Relaxed structures from a DFT study of these cases:
- tetrakis(dimethylamido)hafnium adsorbed on a full inhibitor layer of 3-hexyne (bound by hexyne → C6H9* + ½ H2; 2.7 per nm²) on bare Cu(111)
- the reaction Hf(NMe2)4 → C8H23HfN4* + H* (by C-H scission; Hf(NMe2)4 = tetrakis(dimethylamido)hafnium) at a full inhibitor layer of 3-hexyne (bound by hexyne → C6H9* + ½ H2; 2.7 per nm²) on bare Cu(111)
- the reaction Hf(NMe2)4 → Hf(NMe2)3* + NMe2* (Hf(NMe2)4 = tetrakis(dimethylamido)hafnium) at a full inhibitor layer of 3-hexyne (bound by hexyne → C6H9* + ½ H2; 2.7 per nm²) on bare Cu(111)
- tetrakis(dimethylamido)hafnium adsorbed on a full inhibitor layer of 3-hexyne (bound by hexyne → C6H9* + ½ H2; 2.7 per nm²), less one molecule per cell, on bare Cu(111)
- the reaction Hf(NMe2)4 → C8H23HfN4* + H* (by C-H scission; Hf(NMe2)4 = tetrakis(dimethylamido)hafnium) at a full inhibitor layer of 3-hexyne (bound by hexyne → C6H9* + ½ H2; 2.7 per nm²), less one molecule per cell, on bare Cu(111)
- the reaction Hf(NMe2)4 → Hf(NMe2)3* + NMe2* (Hf(NMe2)4 = tetrakis(dimethylamido)hafnium) at a full inhibitor layer of 3-hexyne (bound by hexyne → C6H9* + ½ H2; 2.7 per nm²), less one molecule per cell, on bare Cu(111)

They can include metastable forms and reference structures, such as a clean host or a free molecule. Learned potentials proposed many of the starting structures, and made any amorphous part.

A slab (C24Cu108H36), relaxed in r2SCAN+rVV10 with the first 54 atoms held:
168
Lattice="13.0813 0 0 -6.5407 11.3288 0 0 0 25" pbc="T T F"
Cu 2.907 0 6
Cu 7.267 0 6
Cu 11.628 0 6
Cu 0.727 1.259 6
Cu 5.087 1.259 6
Cu 9.448 1.259 6
Cu -1.454 2.518 6
Cu 2.907 2.518 6
Cu 7.267 2.518 6
Cu 0.727 3.776 6
Cu 5.087 3.776 6
Cu 9.448 3.776 6
Cu -1.454 5.035 6
Cu 2.907 5.035 6
Cu 7.267 5.035 6
Cu -3.634 6.294 6
Cu 0.727 6.294 6
Cu 5.087 6.294 6
Cu -1.454 7.553 6
Cu 2.907 7.553 6
Cu 7.267 7.553 6
Cu -3.634 8.811 6
Cu 0.727 8.811 6
Cu 5.087 8.811 6
Cu -5.814 10.07 6
Cu -1.453 10.07 6
Cu 2.907 10.07 6
Cu 1.454 0 8.056
Cu 5.814 0 8.056
Cu 10.174 0 8.056
Cu -0.727 1.259 8.056
Cu 3.634 1.259 8.056
Cu 7.994 1.259 8.056
Cu 1.454 2.518 8.056
Cu 5.814 2.518 8.056
Cu 10.174 2.518 8.056
Cu -0.727 3.776 8.056
Cu 3.634 3.776 8.056
Cu 7.994 3.776 8.056
Cu -2.907 5.035 8.056
Cu 1.454 5.035 8.056
Cu 5.814 5.035 8.056
Cu -0.727 6.294 8.056
Cu 3.634 6.294 8.056
Cu 7.994 6.294 8.056
Cu -2.907 7.553 8.056
Cu 1.454 7.553 8.056
Cu 5.814 7.553 8.056
Cu -5.087 8.811 8.056
Cu -0.727 8.811 8.056
Cu 3.634 8.811 8.056
Cu -2.907 10.07 8.056
Cu 1.454 10.07 8.056
Cu 5.814 10.07 8.056
Cu 8.734 0.002 10.085
Cu 2.135 1.237 10.127
Cu 10.897 1.241 10.128
Cu 6.523 1.264 10.096
Cu -0.004 2.52 10.119
Cu 4.352 2.493 10.087
Cu 8.751 2.491 10.102
Cu 2.175 3.721 10.113
Cu -2.159 3.778 10.139
Cu 6.541 3.785 10.096
Cu -0.009 5.02 10.141
Cu 4.319 5.022 10.127
Cu 8.697 5.031 10.091
Cu -2.181 6.277 10.09
Cu 2.167 6.271 10.08
Cu 6.51 6.286 10.1
Cu 0.002 7.537 10.091
Cu 4.365 7.529 10.115
Cu 8.709 7.539 10.079
Cu -2.177 8.834 10.083
Cu 2.17 8.805 10.062
Cu 6.529 8.765 10.104
Cu -4.356 10.079 10.098
Cu -0.028 10.083 10.092
Cu -2.197 11.326 10.142
Cu 6.517 11.309 10.088
Cu 4.383 10.043 10.154
Cu 7.299 0.021 12.074
Cu 7.31 2.563 12.083
Cu 5.07 3.749 12.084
Cu 9.429 3.825 12.087
Cu -3.61 6.294 12.109
Cu -1.464 7.616 12.06
Cu 2.88 7.554 12.068
Cu -3.638 8.792 12.08
Cu 0.726 8.86 12.091
Cu 2.877 10.018 12.083
Cu 7.267 10.015 12.063
Cu 0.598 1.217 12.191
Cu 9.432 1.232 12.233
Cu 5.214 1.313 12.2
Cu 2.939 2.402 12.191
Cu -1.471 2.586 12.171
Cu 0.77 3.684 12.197
Cu 2.805 4.968 12.179
Cu 7.229 5.062 12.184
Cu 4.947 6.182 12.227
Cu 0.734 6.419 12.154
Cu 7.366 7.519 12.178
Cu 5.096 8.737 12.242
Cu -1.469 10.064 12.242
Cu 5.079 11.201 12.23
Cu -3.776 11.292 12.217
Cu -1.471 5.085 12.261
C 4.582 0.123 13.696
C 3.682 1.152 13.671
C 12.195 1.346 13.738
C 1.296 5.034 13.686
C -0.008 5.407 13.727
C 6.545 6.286 13.672
C 5.668 7.334 13.708
C 10.877 1.093 13.788
C 9.616 0.966 14.345
C -1.209 5.571 14.381
H -1.649 6.566 14.366
C 5.337 8.485 14.4
C -1.488 10.362 14.404
H -0.414 10.245 14.532
H 2.732 11.276 14.523
H 4.293 8.702 14.609
H 9.135 3.033 14.713
H 3.179 4.93 14.74
H 2.424 7.34 14.704
H 2.634 2.621 14.844
H 7.202 4.562 14.776
H 0.822 0.806 14.905
H 5.094 3.196 14.872
C 2.141 5.215 14.945
H -3.41 9.572 14.948
H 6.391 10.283 14.947
C -0.044 1.469 15
C 3.402 1.86 14.989
H 0.381 2.48 14.997
C 7.016 5.624 14.962
H 7.371 8.82 14.985
H 7.824 1.905 15.059
C 8.905 2.045 15.116
H -1.629 3.592 15.104
H 8.002 6.056 15.184
C 6.377 9.223 15.193
C -2.379 9.558 15.309
C -1.726 4.627 15.426
H -2.051 8.519 15.369
C 2.097 6.64 15.482
C 4.651 2.493 15.587
H -2.78 4.82 15.63
H 2.99 1.121 15.69
H 1.768 4.519 15.709
H 5.402 1.732 15.814
H 1.08 6.921 15.767
H 5.08 5.436 15.914
H 9.199 2.025 16.174
C 6.084 5.787 16.157
H 11.809 0.246 16.317
C 12.31 1.214 16.315
H 2.75 6.754 16.35
H 6.182 9.137 16.27
H -2.365 9.969 16.327
H -1.172 4.744 16.367
H 11.552 1.975 16.505
H 4.416 3.034 16.506
H 6.005 6.828 16.468
H 6.45 5.205 17.006
H -0.062 1.231 17.146

A slab (C26Cu108H51HfN4), relaxed in r2SCAN+rVV10 with the first 54 atoms held:
190
Lattice="13.0813 0 0 -6.5407 11.3288 0 0 0 27.5" pbc="T T F"
Cu 2.907 0 6
Cu 7.267 0 6
Cu 11.628 0 6
Cu 0.727 1.259 6
Cu 5.087 1.259 6
Cu 9.448 1.259 6
Cu -1.454 2.518 6
Cu 2.907 2.518 6
Cu 7.267 2.518 6
Cu 0.727 3.776 6
Cu 5.087 3.776 6
Cu 9.448 3.776 6
Cu -1.454 5.035 6
Cu 2.907 5.035 6
Cu 7.267 5.035 6
Cu -3.634 6.294 6
Cu 0.727 6.294 6
Cu 5.087 6.294 6
Cu -1.454 7.553 6
Cu 2.907 7.553 6
Cu 7.267 7.553 6
Cu -3.634 8.811 6
Cu 0.727 8.811 6
Cu 5.087 8.811 6
Cu -5.814 10.07 6
Cu -1.453 10.07 6
Cu 2.907 10.07 6
Cu 1.454 0 8.055
Cu 5.814 0 8.055
Cu 10.174 0 8.055
Cu -0.727 1.259 8.055
Cu 3.634 1.259 8.055
Cu 7.994 1.259 8.055
Cu 1.454 2.518 8.055
Cu 5.814 2.518 8.055
Cu 10.174 2.518 8.055
Cu -0.727 3.776 8.055
Cu 3.634 3.776 8.055
Cu 7.994 3.776 8.055
Cu -2.907 5.035 8.055
Cu 1.454 5.035 8.055
Cu 5.814 5.035 8.055
Cu -0.727 6.294 8.055
Cu 3.634 6.294 8.055
Cu 7.994 6.294 8.055
Cu -2.907 7.553 8.055
Cu 1.454 7.553 8.055
Cu 5.814 7.553 8.055
Cu -5.087 8.811 8.055
Cu -0.727 8.811 8.055
Cu 3.634 8.811 8.055
Cu -2.907 10.07 8.055
Cu 1.454 10.07 8.055
Cu 5.814 10.07 8.055
Cu 2.187 1.223 10.108
Cu 6.525 1.248 10.128
Cu 10.889 1.232 10.07
Cu 0.006 2.509 10.114
Cu 4.359 2.5 10.095
Cu 8.717 2.508 10.076
Cu -2.174 3.776 10.104
Cu 2.156 3.757 10.089
Cu 6.527 3.794 10.094
Cu -0.005 5.018 10.147
Cu 4.312 5.045 10.13
Cu 8.697 5.025 10.102
Cu -2.175 6.26 10.097
Cu 2.168 6.285 10.086
Cu 6.514 6.295 10.098
Cu 0.007 7.526 10.102
Cu 4.369 7.545 10.137
Cu 8.716 7.541 10.083
Cu -2.17 8.812 10.079
Cu 2.177 8.812 10.075
Cu 6.536 8.782 10.129
Cu 4.372 10.031 10.122
Cu -4.347 10.067 10.101
Cu -0.019 10.085 10.122
Cu -2.168 11.324 10.108
Cu 2.142 11.321 10.114
Cu 6.529 11.304 10.078
Cu 0.739 1.178 12.116
Cu 9.438 1.264 12.097
Cu 11.602 2.447 12.078
Cu 2.887 2.493 12.095
Cu 7.271 2.583 12.085
Cu 5.042 3.792 12.096
Cu 9.422 3.763 12.107
Cu -3.6 6.263 12.109
Cu -1.458 7.542 12.079
Cu 2.881 7.583 12.095
Cu -3.617 8.775 12.105
Cu 0.739 8.816 12.087
Cu -5.767 10.073 12.098
Cu 2.903 10.076 12.111
Cu 5.094 11.296 12.113
Cu 5.079 1.37 12.215
Cu 0.698 3.62 12.236
Cu -1.479 5.002 12.24
Cu 2.78 5.006 12.191
Cu 7.223 5.08 12.178
Cu 4.947 6.226 12.233
Cu 0.734 6.383 12.2
Cu 7.387 7.545 12.174
Cu -1.484 9.972 12.201
Cu -3.567 11.306 12.213
Cu 7.282 0.011 12.252
Cu 5.113 8.815 12.278
C 6.575 6.344 13.648
C 5.78 0.198 13.737
C -0.016 4.869 13.737
C 1.326 5.045 13.689
C 5.667 7.373 13.708
C -2.097 11.298 13.694
C 6.992 0.093 14.392
C -1.24 4.96 14.374
H 11.295 0.117 14.478
H 10.803 1.813 14.475
C 5.335 8.488 14.454
H 7.56 1.006 14.563
H -1.774 4.032 14.57
H 4.285 8.705 14.632
H 7.86 5.005 14.737
H 3.146 4.726 14.799
H -1.216 7.078 14.784
H 2.599 7.183 14.821
H -3.902 10.989 14.838
H 3.108 2.113 14.898
H 5.523 4.113 14.929
C 7.017 5.671 14.94
H 7.342 9.132 14.88
H 0.238 9.345 14.915
C 3.657 0.024 14.999
C 2.128 5.079 14.982
C 10.915 0.927 15.13
H -2.759 6.288 15.132
H 1.88 9.966 15.093
C -1.674 6.162 15.169
C 0.823 10.218 15.213
H 0.526 0.858 15.273
H -0.026 2.528 15.274
C 6.347 9.167 15.334
H 9.9 0.634 15.44
H 6.085 10.205 15.537
C 3.62 1.431 15.585
C 5.894 4.889 15.608
C 2.173 6.492 15.556
H 7.383 6.454 15.617
H 4.631 1.813 15.746
H 1.67 4.392 15.705
H -2.401 10.663 15.704
H 8.643 3.247 15.847
H 1.171 6.85 15.803
C 0.006 1.612 15.885
H 5.059 5.548 15.858
H -1.383 6.046 16.221
N 11.765 1.177 16.267
H 6.402 8.658 16.306
H 0.647 10.415 16.279
H 3.089 1.442 16.54
H 6.241 4.406 16.524
H 2.786 6.525 16.459
H 3.737 9.707 16.616
H 10.174 3.607 16.666
H 0.613 1.813 16.771
C 9.116 3.373 16.836
H 7.025 1.724 16.981
H 8.659 4.256 17.308
N 8.977 2.186 17.658
H 2.529 8.969 17.679
C 3.534 9.419 17.651
C 7.593 1.868 17.916
H 4.252 8.626 17.917
Hf 10.686 1.137 17.993
H 7.515 0.95 18.502
H 7.089 2.672 18.475
N 3.637 10.562 18.53
H -0.007 0.437 19.162
N 11.737 2.035 19.472
H 0.773 1.958 19.619
C -0.116 1.332 19.791
C 3.389 10.195 19.91
H 10.606 3.704 20.014
H 2.374 9.792 20.047
H -0.722 3.929 20.169
C -1.543 3.207 20.29
H 4.093 9.426 20.262
H 3.491 11.065 20.566
H -0.09 0.994 20.838
H -1.597 2.955 21.36

A slab (C26Cu108H51HfN4), relaxed in r2SCAN+rVV10 with the first 54 atoms held:
190
Lattice="13.0813 0 0 -6.5407 11.3288 0 0 0 27.5" pbc="T T F"
Cu 2.907 0 6
Cu 7.267 0 6
Cu 11.628 0 6
Cu 0.727 1.259 6
Cu 5.087 1.259 6
Cu 9.448 1.259 6
Cu -1.454 2.518 6
Cu 2.907 2.518 6
Cu 7.267 2.518 6
Cu 0.727 3.776 6
Cu 5.087 3.776 6
Cu 9.448 3.776 6
Cu -1.454 5.035 6
Cu 2.907 5.035 6
Cu 7.267 5.035 6
Cu -3.634 6.294 6
Cu 0.727 6.294 6
Cu 5.087 6.294 6
Cu -1.454 7.553 6
Cu 2.907 7.553 6
Cu 7.267 7.553 6
Cu -3.634 8.811 6
Cu 0.727 8.811 6
Cu 5.087 8.811 6
Cu -5.814 10.07 6
Cu -1.453 10.07 6
Cu 2.907 10.07 6
Cu 1.454 0 8.055
Cu 5.814 0 8.055
Cu 10.174 0 8.055
Cu -0.727 1.259 8.055
Cu 3.634 1.259 8.055
Cu 7.994 1.259 8.055
Cu 1.454 2.518 8.055
Cu 5.814 2.518 8.055
Cu 10.174 2.518 8.055
Cu -0.727 3.776 8.055
Cu 3.634 3.776 8.055
Cu 7.994 3.776 8.055
Cu -2.907 5.035 8.055
Cu 1.454 5.035 8.055
Cu 5.814 5.035 8.055
Cu -0.727 6.294 8.055
Cu 3.634 6.294 8.055
Cu 7.994 6.294 8.055
Cu -2.907 7.553 8.055
Cu 1.454 7.553 8.055
Cu 5.814 7.553 8.055
Cu -5.087 8.811 8.055
Cu -0.727 8.811 8.055
Cu 3.634 8.811 8.055
Cu -2.907 10.07 8.055
Cu 1.454 10.07 8.055
Cu 5.814 10.07 8.055
Cu 2.184 1.223 10.112
Cu 6.525 1.248 10.129
Cu 10.89 1.238 10.077
Cu 0.005 2.513 10.121
Cu 4.36 2.499 10.098
Cu 8.719 2.504 10.084
Cu -2.173 3.77 10.113
Cu 2.156 3.754 10.083
Cu 6.527 3.796 10.097
Cu -0.006 5.017 10.148
Cu 4.315 5.045 10.125
Cu 8.695 5.021 10.109
Cu -2.174 6.251 10.101
Cu 2.165 6.286 10.078
Cu 6.514 6.297 10.1
Cu 0.004 7.525 10.1
Cu 4.369 7.546 10.126
Cu 8.714 7.538 10.085
Cu -2.173 8.806 10.075
Cu 2.178 8.821 10.071
Cu 6.535 8.784 10.127
Cu 4.373 10.04 10.121
Cu -4.347 10.067 10.1
Cu -0.019 10.081 10.109
Cu -2.169 11.325 10.107
Cu 2.147 11.327 10.115
Cu 6.527 11.309 10.08
Cu 0.736 1.19 12.125
Cu 9.451 1.262 12.127
Cu 11.607 2.443 12.107
Cu 2.896 2.493 12.097
Cu 7.27 2.583 12.086
Cu 5.044 3.79 12.099
Cu 9.421 3.763 12.117
Cu -3.601 6.262 12.109
Cu -1.462 7.53 12.077
Cu 2.874 7.582 12.071
Cu -3.623 8.773 12.104
Cu 0.737 8.808 12.078
Cu -5.771 10.082 12.091
Cu 2.902 10.081 12.114
Cu 5.088 11.313 12.133
Cu 5.085 1.368 12.232
Cu 0.714 3.636 12.239
Cu 2.79 5.008 12.158
Cu 7.218 5.091 12.191
Cu 4.953 6.229 12.224
Cu 0.728 6.376 12.199
Cu 7.377 7.555 12.178
Cu 5.09 8.827 12.247
Cu -1.489 9.962 12.174
Cu -3.57 11.311 12.215
Cu 0.745 11.328 12.231
Cu -1.469 4.981 12.254
C 5.79 0.132 13.702
C 1.355 5.083 13.699
C 6.527 6.403 13.658
C 5.623 7.423 13.721
C -2.095 11.272 13.675
C 0.031 4.876 13.799
C -1.218 4.892 14.384
C 5.191 8.545 14.399
C 0.456 11.287 14.356
H 7.597 0.839 14.568
H -1.665 3.925 14.614
H 4.123 8.668 14.573
H 7.772 5.012 14.71
H 3.052 5.892 14.702
H 9.106 3.057 14.773
H -1.305 7.005 14.811
H 0.193 9.188 14.758
H -3.935 11.276 14.801
C 2.26 5.167 14.92
C 6.978 5.725 14.943
H 7.159 9.261 14.889
H 10.249 0.852 14.965
H 2.775 4.205 15.028
H 5.407 4.247 15.033
H -2.853 6.168 14.975
C -2.858 11.278 14.993
C -1.775 6.073 15.134
H 1.814 9.792 15.12
H 5.88 10.459 15.106
C 6.123 9.4 15.212
C 0.751 10.043 15.15
H -0.324 1.9 15.285
H 3.842 2.07 15.354
H 1.318 2.504 15.51
H -2.629 10.331 15.5
H 7.421 6.498 15.586
C 5.849 5.014 15.677
C 4.057 1.133 15.875
C 9.003 3.051 15.875
H 0.914 0.855 16.004
C 0.53 1.887 15.968
H 5.062 5.717 15.958
C 10.119 0.927 16.06
H 5.122 1.124 16.115
H 8.006 2.635 16.098
H 1.04 6.502 16.112
H 9.017 4.089 16.214
C 1.541 5.535 16.209
H -1.6 5.934 16.208
H 0.467 10.186 16.202
H 9.21 0.37 16.329
H 6.055 9.142 16.277
H 10.97 0.406 16.52
N 10.062 2.305 16.502
H 0.791 4.786 16.472
H 6.219 4.53 16.584
H 3.491 1.12 16.807
H 2.256 5.607 17.033
N 0.157 2.364 17.281
H 2.085 2.996 17.885
Hf 11.377 2.802 17.962
C 1.262 2.343 18.214
H -3.421 6.04 18.162
H 1.674 1.33 18.341
H -0.891 6.661 18.289
N -1.772 4.749 18.534
H 9.235 4.383 18.613
H 10.062 0.088 18.745
H 0.22 5.355 18.723
C 9.955 5.193 18.801
C -0.787 5.741 18.887
H 0.944 2.69 19.204
C 10.404 0.413 19.732
N 11.026 1.717 19.664
H 9.822 5.5 19.849
H -0.874 6.036 19.944
H 4.555 10.976 20.114
H 9.527 0.416 20.397
H -1.181 3.158 20.919
C 11.463 2.157 20.972
H 12.22 1.482 21.402
H 10.627 2.201 21.687

A slab (C18Cu108H27), relaxed in r2SCAN+rVV10 with the first 54 atoms held:
153
Lattice="13.0813 0 0 -6.5407 11.3288 0 0 0 25" pbc="T T F"
Cu 2.907 0 6
Cu 7.267 0 6
Cu 11.628 0 6
Cu 0.727 1.259 6
Cu 5.087 1.259 6
Cu 9.448 1.259 6
Cu -1.454 2.518 6
Cu 2.907 2.518 6
Cu 7.267 2.518 6
Cu 0.727 3.776 6
Cu 5.087 3.776 6
Cu 9.448 3.776 6
Cu -1.454 5.035 6
Cu 2.907 5.035 6
Cu 7.267 5.035 6
Cu -3.634 6.294 6
Cu 0.727 6.294 6
Cu 5.087 6.294 6
Cu -1.454 7.553 6
Cu 2.907 7.553 6
Cu 7.267 7.553 6
Cu -3.634 8.811 6
Cu 0.727 8.811 6
Cu 5.087 8.811 6
Cu -5.814 10.07 6
Cu -1.453 10.07 6
Cu 2.907 10.07 6
Cu 1.454 0 8.056
Cu 5.814 0 8.056
Cu 10.174 0 8.056
Cu -0.727 1.259 8.056
Cu 3.634 1.259 8.056
Cu 7.994 1.259 8.056
Cu 1.454 2.518 8.056
Cu 5.814 2.518 8.056
Cu 10.174 2.518 8.056
Cu -0.727 3.776 8.056
Cu 3.634 3.776 8.056
Cu 7.994 3.776 8.056
Cu -2.907 5.035 8.056
Cu 1.454 5.035 8.056
Cu 5.814 5.035 8.056
Cu -0.727 6.294 8.056
Cu 3.634 6.294 8.056
Cu 7.994 6.294 8.056
Cu -2.907 7.553 8.056
Cu 1.454 7.553 8.056
Cu 5.814 7.553 8.056
Cu -5.087 8.811 8.056
Cu -0.727 8.811 8.056
Cu 3.634 8.811 8.056
Cu -2.907 10.07 8.056
Cu 1.454 10.07 8.056
Cu 5.814 10.07 8.056
Cu 2.165 1.238 10.088
Cu 10.889 1.241 10.078
Cu 6.523 1.265 10.11
Cu 0.002 2.519 10.116
Cu 4.357 2.497 10.088
Cu 8.731 2.51 10.08
Cu 2.172 3.725 10.13
Cu -2.17 3.782 10.107
Cu 6.538 3.786 10.106
Cu -0.001 5.024 10.14
Cu 4.318 5.031 10.129
Cu 8.702 5.026 10.109
Cu -2.165 6.271 10.11
Cu 2.167 6.282 10.069
Cu 6.515 6.286 10.104
Cu 0.003 7.543 10.105
Cu 4.36 7.531 10.127
Cu 8.71 7.535 10.081
Cu -2.174 8.83 10.095
Cu 2.168 8.817 10.077
Cu 6.525 8.766 10.119
Cu 4.365 10.027 10.126
Cu -4.362 10.071 10.102
Cu -0.031 10.084 10.11
Cu -2.191 11.323 10.146
Cu 2.178 11.323 10.079
Cu 6.518 11.302 10.073
Cu 7.315 0.034 12.104
Cu 0.657 1.189 12.104
Cu 9.445 1.261 12.137
Cu 11.592 2.453 12.1
Cu 7.311 2.567 12.114
Cu 5.065 3.77 12.088
Cu 9.432 3.776 12.113
Cu -3.59 6.28 12.107
Cu -1.456 7.59 12.091
Cu 2.865 7.579 12.072
Cu -3.635 8.791 12.085
Cu 0.727 8.855 12.115
Cu 7.237 10.044 12.086
Cu 2.884 10.081 12.127
Cu 5.053 11.302 12.131
Cu 5.206 1.326 12.223
Cu 2.934 2.418 12.182
Cu 0.722 3.627 12.24
Cu -1.465 5.003 12.237
Cu 2.786 5.003 12.168
Cu 7.233 5.077 12.196
Cu 4.958 6.211 12.222
Cu 0.732 6.399 12.159
Cu 7.372 7.539 12.185
Cu -3.757 11.28 12.186
Cu 5.067 8.8 12.257
Cu -1.456 10.068 12.275
C 4.525 0.154 13.701
C 3.594 1.155 13.671
C 1.3 5.163 13.682
C 6.547 6.359 13.672
C 5.646 7.379 13.729
C 0.005 4.78 13.767
C -1.232 4.833 14.376
C 5.18 8.494 14.397
C -1.539 10.414 14.437
H -1.76 3.896 14.54
H 4.11 8.581 14.572
H -0.467 10.337 14.599
H 1.008 1.432 14.733
H 3.162 4.945 14.731
H 7.823 5 14.759
H 7.105 9.337 14.844
H 3.052 2.829 14.918
C 2.171 5.373 14.911
H -1.072 6.895 14.914
H -3.416 9.465 14.893
C 3.141 1.744 15
H 5.474 4.155 15.005
C 6.996 5.687 14.965
H -2.726 6.27 14.983
H 2.348 6.455 14.971
C -1.679 6.025 15.174
C 6.08 9.372 15.222
H 5.748 10.412 15.201
C -2.434 9.624 15.347
C 1.8 1.16 15.439
H 1.841 0.07 15.478
H 7.388 6.474 15.623
H -2.006 8.653 15.582
C 5.87 4.935 15.664
H 3.908 1.54 15.757
H 5.053 5.612 15.923
H 1.303 3.811 16.139
C 1.594 4.859 16.222
H -1.571 5.833 16.249
H 6.087 9.039 16.268
H -2.583 10.163 16.292
H 1.524 1.53 16.429
H 0.709 5.425 16.512
H 6.228 4.459 16.578
H 2.331 4.948 17.023

A slab (C26Cu108H51HfN4), relaxed in r2SCAN+rVV10 with the first 54 atoms held:
190
Lattice="13.0813 0 0 -6.5407 11.3288 0 0 0 27.5" pbc="T T F"
Cu 2.907 0 6
Cu 7.267 0 6
Cu 11.628 0 6
Cu 0.727 1.259 6
Cu 5.087 1.259 6
Cu 9.448 1.259 6
Cu -1.454 2.518 6
Cu 2.907 2.518 6
Cu 7.267 2.518 6
Cu 0.727 3.776 6
Cu 5.087 3.776 6
Cu 9.448 3.776 6
Cu -1.454 5.035 6
Cu 2.907 5.035 6
Cu 7.267 5.035 6
Cu -3.634 6.294 6
Cu 0.727 6.294 6
Cu 5.087 6.294 6
Cu -1.454 7.553 6
Cu 2.907 7.553 6
Cu 7.267 7.553 6
Cu -3.634 8.811 6
Cu 0.727 8.811 6
Cu 5.087 8.811 6
Cu -5.814 10.07 6
Cu -1.453 10.07 6
Cu 2.907 10.07 6
Cu 1.454 0 8.055
Cu 5.814 0 8.055
Cu 10.174 0 8.055
Cu -0.727 1.259 8.055
Cu 3.634 1.259 8.055
Cu 7.994 1.259 8.055
Cu 1.454 2.518 8.055
Cu 5.814 2.518 8.055
Cu 10.174 2.518 8.055
Cu -0.727 3.776 8.055
Cu 3.634 3.776 8.055
Cu 7.994 3.776 8.055
Cu -2.907 5.035 8.055
Cu 1.454 5.035 8.055
Cu 5.814 5.035 8.055
Cu -0.727 6.294 8.055
Cu 3.634 6.294 8.055
Cu 7.994 6.294 8.055
Cu -2.907 7.553 8.055
Cu 1.454 7.553 8.055
Cu 5.814 7.553 8.055
Cu -5.087 8.811 8.055
Cu -0.727 8.811 8.055
Cu 3.634 8.811 8.055
Cu -2.907 10.07 8.055
Cu 1.454 10.07 8.055
Cu 5.814 10.07 8.055
Cu 8.689 0.019 10.134
Cu 2.183 1.229 10.093
Cu 10.882 1.235 10.096
Cu -0.018 2.509 10.14
Cu 4.365 2.498 10.094
Cu 8.73 2.487 10.115
Cu 2.149 3.745 10.083
Cu -2.172 3.765 10.122
Cu 6.533 3.8 10.099
Cu -0.013 5.011 10.146
Cu 4.313 5.039 10.122
Cu 8.686 5.025 10.106
Cu -2.182 6.253 10.099
Cu 2.162 6.277 10.067
Cu 6.509 6.3 10.1
Cu -0.002 7.52 10.09
Cu 4.364 7.541 10.116
Cu 8.712 7.544 10.081
Cu -2.173 8.816 10.078
Cu 2.17 8.816 10.066
Cu 6.535 8.782 10.118
Cu 4.357 10.036 10.107
Cu -4.346 10.069 10.093
Cu -0.011 10.092 10.128
Cu -2.169 11.324 10.103
Cu 6.534 11.309 10.064
Cu 6.533 1.243 10.152
Cu 0.747 1.185 12.1
Cu 2.897 2.493 12.088
Cu 7.257 2.591 12.085
Cu 5.048 3.786 12.096
Cu 9.414 3.805 12.082
Cu -3.606 6.28 12.112
Cu -1.465 7.542 12.072
Cu 2.871 7.563 12.061
Cu -3.618 8.785 12.101
Cu 0.717 8.788 12.071
Cu 2.896 10.041 12.102
Cu -5.757 10.072 12.086
Cu 5.148 11.254 12.071
Cu 5.09 1.361 12.224
Cu 11.588 2.455 12.155
Cu 2.787 4.994 12.15
Cu 7.204 5.112 12.209
Cu 4.944 6.216 12.221
Cu 0.734 6.37 12.172
Cu 7.379 7.566 12.174
Cu 5.086 8.806 12.225
Cu -1.481 9.977 12.197
Cu -3.584 11.315 12.19
Cu 9.518 1.245 12.313
Cu 0.701 3.625 12.262
Cu -1.469 5.023 12.266
Cu 0.717 11.327 12.36
H 2.242 11.229 13.072
C 4.302 0.031 13.686
C 1.367 5.075 13.669
C 6.549 6.439 13.675
C 5.593 7.424 13.676
C 5.658 0.04 13.754
C 0.034 4.903 13.782
C 10.621 1.58 14.109
H 11.542 2.226 14.076
H 7.973 2.628 14.197
H 11.01 0.573 14.317
H 9.191 3.882 14.412
C -1.192 5.04 14.404
C 5.172 8.545 14.375
C 0.255 11.216 14.515
H 3.309 5.037 14.596
H 4.108 8.68 14.556
H 0.186 9.071 14.618
H -1.722 4.128 14.667
H -1.147 7.173 14.715
H 7.348 0.765 14.839
H 7.102 9.426 14.763
H 2.483 0.078 14.857
C 8.763 2.984 14.901
C 2.265 5.172 14.893
H 7.94 5.361 14.904
H 2.289 7.329 14.868
C 3.561 0.175 15.013
H 3.546 2.338 15.014
H 5.707 4.153 15.007
C 6.997 5.893 15.023
C -1.608 6.282 15.148
H -2.692 6.418 15.109
N 9.74 1.98 15.186
C 6.115 9.344 15.229
H 1.698 9.781 15.204
C 0.615 9.915 15.166
H 0.778 2.503 15.421
H 5.726 10.349 15.401
H 2.026 4.356 15.584
C 2.103 6.522 15.583
H -0.1 1 15.668
C 3.881 1.52 15.66
C 5.957 4.986 15.672
H 7.199 6.749 15.679
H -2.669 10.68 15.669
H 4.958 1.632 15.805
H 8.254 3.302 15.816
H 5.041 5.542 15.878
H 1.09 6.651 15.97
C 0.367 1.837 16.197
H -1.311 6.221 16.204
H 6.247 8.875 16.213
H 0.235 9.882 16.196
H 2.808 6.623 16.412
H 3.392 1.623 16.63
H 6.324 4.576 16.617
H 1.21 1.43 16.772
H 0.329 4.419 17.046
H 10.152 4.587 17.034
Hf 10.586 1.844 17.084
N -0.583 2.51 17.061
H 2.785 9.629 17.352
H 1.959 11.192 17.38
C 0.008 3.636 17.749
H 8.539 4.823 17.713
C 9.545 4.436 17.937
C 2.735 10.597 17.875
N 4.006 11.291 17.851
H 5.144 9.527 18.081
N 9.521 3.037 18.316
H 0.895 3.333 18.324
H -0.706 4.079 18.447
H 6.007 11.039 18.42
C 5.043 10.534 18.513
H 9.977 5.069 18.726
H 2.397 10.398 18.903
H 7.678 3.105 19.347
C 8.723 2.792 19.494
H 4.829 10.404 19.584
H 8.727 1.729 19.74
H 9.107 3.342 20.365
